Relaxed structures from a DFT study of Rh(cyclo[CH2CH2CHCHCH2CHCHCH]) adsorbed on Rh(111) precovered with 4.0 N per nm²

They can include metastable forms and reference structures, such as a clean host or a free molecule. Learned potentials proposed many of the starting structures, and made any amorphous part.

A slab (C8H11N4Rh65), relaxed in rev-vdW-DF2 with the first 32 atoms held:
88
Lattice="10.7803 0 0 -5.3901 9.336 0 0 0 25" pbc="T T F"
Rh 0 1.556 6
Rh 2.695 1.556 6
Rh 5.39 1.556 6
Rh 8.085 1.556 6
Rh -1.347 3.89 6
Rh 1.347 3.89 6
Rh 4.043 3.89 6
Rh 6.738 3.89 6
Rh -2.695 6.224 6
Rh 0 6.224 6
Rh 2.695 6.224 6
Rh 5.39 6.224 6
Rh -4.043 8.558 6
Rh -1.348 8.558 6
Rh 1.348 8.558 6
Rh 4.043 8.558 6
Rh 1.347 0.778 8.2
Rh 4.043 0.778 8.2
Rh 6.738 0.778 8.2
Rh 9.433 0.778 8.2
Rh 0 3.112 8.2
Rh 2.695 3.112 8.2
Rh 5.39 3.112 8.2
Rh 8.085 3.112 8.2
Rh -1.347 5.446 8.2
Rh 1.347 5.446 8.2
Rh 4.043 5.446 8.2
Rh 6.738 5.446 8.2
Rh -2.695 7.78 8.2
Rh 0 7.78 8.2
Rh 2.695 7.78 8.2
Rh 5.39 7.78 8.2
Rh 5.383 0.005 10.338
Rh 10.778 0.002 10.332
Rh 2.69 4.67 10.334
Rh 8.08 4.671 10.335
Rh 2.689 0.001 10.38
Rh 8.091 0.004 10.372
Rh 1.362 2.326 10.382
Rh 4.039 2.338 10.38
Rh 6.745 2.332 10.377
Rh 9.425 2.334 10.379
Rh -0.002 4.667 10.383
Rh 5.387 4.67 10.376
Rh -1.338 6.993 10.384
Rh 1.341 6.997 10.369
Rh 4.051 6.994 10.38
Rh 6.732 7 10.377
Rh 2.695 1.556 12.518
Rh 8.074 1.554 12.512
Rh -0.001 6.227 12.53
Rh 5.382 6.224 12.514
Rh -0.005 1.593 12.624
Rh 5.386 1.606 12.621
Rh -1.322 3.873 12.627
Rh 1.309 3.87 12.621
Rh 4.067 3.871 12.635
Rh 6.694 3.866 12.626
Rh -2.707 6.254 12.619
Rh 2.693 6.258 12.624
Rh -4.02 8.543 12.628
Rh -1.4 8.537 12.632
Rh 1.378 8.548 12.595
Rh 4.006 8.541 12.618
N 5.373 0.043 13.742
N 10.767 0.001 13.678
N 2.686 4.665 13.684
N 8.066 4.66 13.677
Rh 0.025 7.769 14.835
H 2.635 7.108 15.346
H -0.003 4.827 15.374
H -2.033 6.051 15.504
H 7.433 0.008 15.759
C 0.02 5.741 15.975
C -1.185 6.461 16.058
C 1.828 7.273 16.068
H -2.21 8.313 16.337
C 1.457 8.598 16.311
H 2.008 5.2 16.572
C -1.273 7.795 16.572
C 1.302 6.024 16.74
H 5.704 0.819 17.177
C 0.659 9.15 17.468
H 1.155 6.126 17.824
C -0.554 8.286 17.822
H 1.318 9.292 18.346
H -0.257 7.431 18.444
H -1.257 8.876 18.43

A slab (C8H11N4Rh65), relaxed in rev-vdW-DF2 with the first 32 atoms held:
88
Lattice="10.7803 0 0 -5.3901 9.336 0 0 0 25" pbc="T T F"
Rh 0 1.556 6
Rh 2.695 1.556 6
Rh 5.39 1.556 6
Rh 8.085 1.556 6
Rh -1.347 3.89 6
Rh 1.347 3.89 6
Rh 4.043 3.89 6
Rh 6.738 3.89 6
Rh -2.695 6.224 6
Rh 0 6.224 6
Rh 2.695 6.224 6
Rh 5.39 6.224 6
Rh -4.043 8.558 6
Rh -1.348 8.558 6
Rh 1.348 8.558 6
Rh 4.043 8.558 6
Rh 1.347 0.778 8.2
Rh 4.043 0.778 8.2
Rh 6.738 0.778 8.2
Rh 9.433 0.778 8.2
Rh 0 3.112 8.2
Rh 2.695 3.112 8.2
Rh 5.39 3.112 8.2
Rh 8.085 3.112 8.2
Rh -1.347 5.446 8.2
Rh 1.347 5.446 8.2
Rh 4.043 5.446 8.2
Rh 6.738 5.446 8.2
Rh -2.695 7.78 8.2
Rh 0 7.78 8.2
Rh 2.695 7.78 8.2
Rh 5.39 7.78 8.2
Rh 10.769 0.004 10.332
Rh 6.731 2.328 10.34
Rh 2.696 4.674 10.329
Rh 2.689 0.011 10.376
Rh 5.396 0.01 10.353
Rh 8.079 0.013 10.394
Rh 1.364 2.325 10.387
Rh 4.053 2.338 10.4
Rh 9.428 2.328 10.373
Rh 0.012 4.661 10.352
Rh 5.379 4.662 10.368
Rh 8.084 4.659 10.371
Rh -1.338 7.004 10.352
Rh 1.347 6.998 10.373
Rh 4.049 7 10.396
Rh 6.728 7.011 10.361
Rh 2.698 1.556 12.525
Rh -1.31 3.922 12.533
Rh -2.71 6.231 12.547
Rh -0.052 6.199 12.517
Rh 5.424 6.219 12.528
Rh -0.013 1.606 12.626
Rh 8.098 1.599 12.613
Rh 1.298 3.877 12.616
Rh 4.034 3.907 12.611
Rh 6.735 3.975 12.615
Rh 2.69 6.272 12.635
Rh -4.03 8.537 12.621
Rh -1.428 8.52 12.591
Rh 1.358 8.521 12.607
Rh 4.002 8.556 12.632
Rh 5.379 1.595 12.752
N 0.001 0.018 13.676
N 6.847 2.463 13.728
N 2.665 4.673 13.682
N -0.067 9.238 13.747
Rh -0.115 7.638 14.829
H 0.096 4.693 15.31
H -2.055 5.709 15.288
H 2.494 7.214 15.539
C -0.024 5.588 15.929
C -1.295 6.186 15.919
H 7.053 0.042 15.966
H -2.505 7.936 16.129
C 1.625 7.285 16.201
C -1.548 7.499 16.438
C 1.115 8.56 16.448
H 1.948 5.221 16.681
C 1.159 5.975 16.8
H 5.145 0.637 17.243
C 0.165 8.994 17.539
C -0.992 8.015 17.759
H 0.915 6.037 17.87
H -1.798 8.521 18.311
H -0.677 7.17 18.387
H 0.724 9.165 18.479

A slab (C8H11N4Rh65), relaxed in rev-vdW-DF2 with the first 32 atoms held:
88
Lattice="10.7803 0 0 -5.3901 9.336 0 0 0 25" pbc="T T F"
Rh 0 1.556 6
Rh 2.695 1.556 6
Rh 5.39 1.556 6
Rh 8.085 1.556 6
Rh -1.347 3.89 6
Rh 1.347 3.89 6
Rh 4.043 3.89 6
Rh 6.738 3.89 6
Rh -2.695 6.224 6
Rh 0 6.224 6
Rh 2.695 6.224 6
Rh 5.39 6.224 6
Rh -4.043 8.558 6
Rh -1.348 8.558 6
Rh 1.348 8.558 6
Rh 4.043 8.558 6
Rh 1.347 0.778 8.2
Rh 4.043 0.778 8.2
Rh 6.738 0.778 8.2
Rh 9.433 0.778 8.2
Rh 0 3.112 8.2
Rh 2.695 3.112 8.2
Rh 5.39 3.112 8.2
Rh 8.085 3.112 8.2
Rh -1.347 5.446 8.2
Rh 1.347 5.446 8.2
Rh 4.043 5.446 8.2
Rh 6.738 5.446 8.2
Rh -2.695 7.78 8.2
Rh 0 7.78 8.2
Rh 2.695 7.78 8.2
Rh 5.39 7.78 8.2
Rh 1.353 2.333 10.347
Rh -4.044 7.01 10.325
Rh 1.341 7.001 10.329
Rh 0.017 0.006 10.379
Rh 2.689 0 10.389
Rh -1.339 2.349 10.377
Rh 4.032 2.333 10.378
Rh 6.735 2.323 10.355
Rh 0.003 4.667 10.388
Rh 2.688 4.66 10.376
Rh 5.394 4.667 10.36
Rh 8.079 4.67 10.352
Rh -1.337 7.013 10.372
Rh 4.035 7.01 10.389
Rh -0.004 9.328 10.355
Rh 2.698 9.329 10.358
Rh 8.049 1.564 12.534
Rh 4.061 3.948 12.535
Rh 6.711 3.856 12.545
Rh 4.029 8.623 12.523
Rh -0.077 1.534 12.62
Rh -1.415 3.928 12.55
Rh 1.332 3.896 12.617
Rh -2.647 6.218 12.553
Rh -0.04 6.217 12.617
Rh 2.708 6.193 12.624
Rh 5.325 6.184 12.614
Rh -4.1 8.525 12.615
Rh -1.359 8.603 12.64
Rh 1.379 8.594 12.611
Rh 5.401 1.58 12.654
Rh 2.687 1.553 12.823
N 1.189 2.383 13.728
N 6.719 6.925 13.712
N 1.344 7.023 13.662
N 4.142 0.754 13.819
Rh 6.982 5.313 14.829
H 8.358 2.815 15.015
H 6.003 2.787 15.344
H -2.031 7.273 15.606
H -0.555 5.426 15.683
C 7.989 3.539 15.754
C 6.581 3.504 15.936
C -2.372 6.392 16.163
H 4.771 4.502 16.491
C -1.272 5.426 16.522
H -4.206 7.42 16.511
C 5.859 4.52 16.607
H -0.888 3.313 16.696
C -3.652 6.499 16.713
C -1.753 3.991 16.768
H -0.716 5.807 17.401
C 6.433 5.497 17.616
H -2.149 3.878 17.787
H 5.622 5.989 18.168
H 7.096 5.028 18.354

A slab (C8H11N4Rh65), relaxed in rev-vdW-DF2 with the first 32 atoms held:
88
Lattice="10.7803 0 0 -5.3901 9.336 0 0 0 25" pbc="T T F"
Rh 0 1.556 6
Rh 2.695 1.556 6
Rh 5.39 1.556 6
Rh 8.085 1.556 6
Rh -1.347 3.89 6
Rh 1.347 3.89 6
Rh 4.043 3.89 6
Rh 6.738 3.89 6
Rh -2.695 6.224 6
Rh 0 6.224 6
Rh 2.695 6.224 6
Rh 5.39 6.224 6
Rh -4.043 8.558 6
Rh -1.348 8.558 6
Rh 1.348 8.558 6
Rh 4.043 8.558 6
Rh 1.347 0.778 8.2
Rh 4.043 0.778 8.2
Rh 6.738 0.778 8.2
Rh 9.433 0.778 8.2
Rh 0 3.112 8.2
Rh 2.695 3.112 8.2
Rh 5.39 3.112 8.2
Rh 8.085 3.112 8.2
Rh -1.347 5.446 8.2
Rh 1.347 5.446 8.2
Rh 4.043 5.446 8.2
Rh 6.738 5.446 8.2
Rh -2.695 7.78 8.2
Rh 0 7.78 8.2
Rh 2.695 7.78 8.2
Rh 5.39 7.78 8.2
Rh -1.336 2.347 10.331
Rh 1.34 2.338 10.33
Rh 6.734 2.344 10.333
Rh 1.344 6.996 10.334
Rh 6.733 7 10.332
Rh 0.004 0.009 10.389
Rh 5.388 0.005 10.373
Rh 4.029 2.363 10.401
Rh 0.016 4.656 10.392
Rh 2.702 4.66 10.403
Rh 5.385 4.667 10.384
Rh 8.074 4.669 10.384
Rh -1.347 7.01 10.383
Rh 4.038 7.007 10.376
Rh -2.702 9.335 10.367
Rh 2.705 9.327 10.372
Rh 8.045 1.533 12.545
Rh 5.369 1.552 12.543
Rh 6.717 3.86 12.519
Rh -1.343 8.604 12.525
Rh 4.033 8.572 12.514
Rh 2.739 1.526 12.591
Rh -1.388 3.933 12.641
Rh 1.385 3.895 12.597
Rh -2.65 6.212 12.618
Rh -0.022 6.205 12.627
Rh 2.727 6.198 12.63
Rh 5.368 6.22 12.599
Rh -4.042 8.579 12.608
Rh 1.335 8.609 12.639
Rh -0.049 1.547 12.726
Rh 4.124 3.915 12.922
N 1.432 2.356 13.678
N -4.029 7.007 13.66
N 1.364 7.009 13.671
N 9.242 2.405 13.762
Rh 6.664 2.097 14.667
C 4.906 4.47 14.92
H 4.803 5.567 14.941
C 3.724 3.718 15.09
H 7.055 4.59 15.095
H 2.779 4.263 15.188
H 4.674 0.502 15.279
C 6.213 3.967 15.444
H 2.834 1.833 15.556
C 4.934 1.47 15.727
C 3.735 2.4 15.833
C 6.069 1.441 16.583
H 6.539 0.462 16.745
H 3.596 2.674 16.9
C 6.178 3.921 17.003
H 5.193 4.274 17.345
H 6.915 4.638 17.395
C 6.457 2.518 17.563
H 7.533 2.404 17.774
H 5.943 2.375 18.534

A slab (C8H11N4Rh65), relaxed in rev-vdW-DF2 with the first 32 atoms held:
88
Lattice="10.7803 0 0 -5.3901 9.336 0 0 0 25" pbc="T T F"
Rh 0 1.556 6
Rh 2.695 1.556 6
Rh 5.39 1.556 6
Rh 8.085 1.556 6
Rh -1.347 3.89 6
Rh 1.347 3.89 6
Rh 4.043 3.89 6
Rh 6.738 3.89 6
Rh -2.695 6.224 6
Rh 0 6.224 6
Rh 2.695 6.224 6
Rh 5.39 6.224 6
Rh -4.043 8.558 6
Rh -1.348 8.558 6
Rh 1.348 8.558 6
Rh 4.043 8.558 6
Rh 1.347 0.778 8.2
Rh 4.043 0.778 8.2
Rh 6.738 0.778 8.2
Rh 9.433 0.778 8.2
Rh 0 3.112 8.2
Rh 2.695 3.112 8.2
Rh 5.39 3.112 8.2
Rh 8.085 3.112 8.2
Rh -1.347 5.446 8.2
Rh 1.347 5.446 8.2
Rh 4.043 5.446 8.2
Rh 6.738 5.446 8.2
Rh -2.695 7.78 8.2
Rh 0 7.78 8.2
Rh 2.695 7.78 8.2
Rh 5.39 7.78 8.2
Rh 6.73 2.342 10.335
Rh 2.7 4.67 10.322
Rh -4.038 7.006 10.346
Rh -1.361 7.005 10.336
Rh 8.077 0.012 10.357
Rh 1.373 2.341 10.365
Rh 4.039 2.339 10.386
Rh 9.423 2.34 10.371
Rh -2.692 4.676 10.41
Rh -0.002 4.681 10.366
Rh 5.392 4.668 10.395
Rh 1.342 6.992 10.37
Rh 4.058 6.985 10.374
Rh -2.701 9.317 10.38
Rh 0.011 9.333 10.389
Rh 5.389 9.33 10.362
Rh 2.682 1.513 12.544
Rh -0.001 1.601 12.523
Rh -1.318 3.889 12.536
Rh 1.376 8.55 12.524
Rh 3.975 8.567 12.524
Rh 5.344 1.55 12.63
Rh 1.295 3.872 12.62
Rh 4.022 3.892 12.614
Rh 6.738 3.891 12.614
Rh 0.009 6.227 12.602
Rh 5.37 6.218 12.606
Rh 2.689 6.28 12.624
Rh -1.338 8.617 12.624
Rh 8.142 1.534 12.676
Rh -2.702 6.237 12.728
Rh -4.115 8.636 12.711
N 6.724 2.322 13.685
N 2.659 4.687 13.671
N 6.61 7.049 13.741
N -1.219 7.095 13.723
Rh 9.99 0.51 14.646
H 1.223 2.334 15.306
H -0.984 3.109 15.482
H 3.001 7.783 15.539
H 7.37 0.61 15.781
H 5.384 7.447 15.777
C 0.571 1.735 15.953
C 3.585 8.558 16.046
C -0.739 2.209 16.059
C 8.385 0.503 16.173
C 4.984 8.364 16.223
H 2.151 0.366 16.272
C 1.305 0.772 16.849
C 8.933 1.686 16.957
H 8.149 2.449 17.052
C -4.958 8.95 17.345
H 1.747 1.32 17.704
H -4.309 8.156 17.747
H 9.265 1.427 17.972
H 5.18 9.272 18.175
